Relaxed crystal structures

In3PTe3 (Cc), relaxed in r2SCAN:
{"group": "Cc", "cell": {"a": 14.989, "b": 8.706, "c": 7.498, "beta": 108.58}, "sites": [["In", "4a", 0.0636, 0.8848, 0.3499], ["In", "4a", 0.0625, 0.3602, 0.375], ["In", "4a", 0.3136, 0.3661, 0.8752], ["P", "4a", -0.0034, 0.8817, -0.0145], ["Te", "4a", -0.0198, 0.375, -0.0233], ["Te", "4a", 0.2553, 0.8904, 0.518], ["Te", "4a", 0.2597, 0.3421, 0.4769]]}

In3PTe3 (R3m), no spin, relaxed in r2SCAN:
{"group": "R3m", "cell": {"a": 8.671, "c": 10.848}, "sites": [["In", "9b", 0.1521, -0.1521, 0.3333], ["P", "3a", 0, 0, 0.2324], ["Te", "9b", -0.1504, 0.1504, 0.9252]]}

Cd3PI3 (Cmc21), relaxed in r2SCAN:
{"group": "Cmc2_1", "cell": {"a": 8.974, "b": 15.603, "c": 7.36}, "sites": [["Cd", "4a", 0, 0.0506, 0.03], ["Cd", "8b", 0.2709, 0.3393, -0.0355], ["P", "4a", 0, 0.0865, 0.3582], ["I", "4a", 0, 0.5844, 0.3509], ["I", "8b", 0.2468, 0.34, 0.3624]]}

LiHgPO4 (P-421m), relaxed in r2SCAN:
{"group": "P-42_1m", "cell": {"a": 4.606, "c": 8.086}, "sites": [["Li", "2a", 0, 0, 0], ["Hg", "2c", 0, 0.5, 0.3363], ["P", "2c", 0, 0.5, 0.7621], ["O", "4e", 0.1836, 0.6836, 0.6396], ["O", "4e", 0.3072, 0.8072, 0.1287]]}

In3PS3 (Pmn21), relaxed in r2SCAN:
{"group": "Pmn2_1", "cell": {"a": 4.043, "b": 16.171, "c": 5.78}, "sites": [["In", "2a", 0, 0.0646, 0], ["In", "2a", 0, 0.5666, 0.012], ["In", "2a", 0, 0.8018, 0.0079], ["P", "2a", 0, 0.9329, 0.7607], ["S", "2a", 0, 0.1963, 0.7731], ["S", "2a", 0, 0.4359, 0.7752], ["S", "2a", 0, 0.6835, 0.7568]]}

In3PS3 (Cmc21), relaxed in r2SCAN:
{"group": "Cmc2_1", "cell": {"a": 8.094, "b": 14.114, "c": 6.614}, "sites": [["In", "4a", 0, 0.0855, 0], ["In", "8b", 0.2345, 0.3357, 0.0102], ["P", "4a", 0, 0.0862, 0.385], ["S", "4a", 0, 0.5791, 0.383], ["S", "8b", 0.2386, 0.3341, 0.3939]]}

In3PS3 (Pmn21), relaxed in LAK:
{"group": "Pmn2_1", "cell": {"a": 4.102, "b": 16.371, "c": 5.83}, "sites": [["In", "2a", 0, 0.0641, 0], ["In", "2a", 0, 0.5666, 0.0188], ["In", "2a", 0, 0.8008, 0.0051], ["P", "2a", 0, 0.9324, 0.759], ["S", "2a", 0, 0.1946, 0.7681], ["S", "2a", 0, 0.437, 0.7784], ["S", "2a", 0, 0.6819, 0.76]]}

Cd3PCl3 (Pm), relaxed in r2SCAN:
{"group": "Pm", "cell": {"a": 6.955, "b": 4.38, "c": 6.993, "beta": 81.97}, "sites": [["Cd", "1a", 0, 0, 0.015], ["Cd", "1a", 0.5323, 0, 0.7942], ["Cd", "1b", 0.1271, 0.5, 0.5678], ["P", "1a", 0.2057, 0, 0.6983], ["Cl", "1a", 0.6436, 0, 0.1227], ["Cl", "1b", 0.0964, 0.5, 0.2004], ["Cl", "1b", 0.7251, 0.5, 0.6669]]}
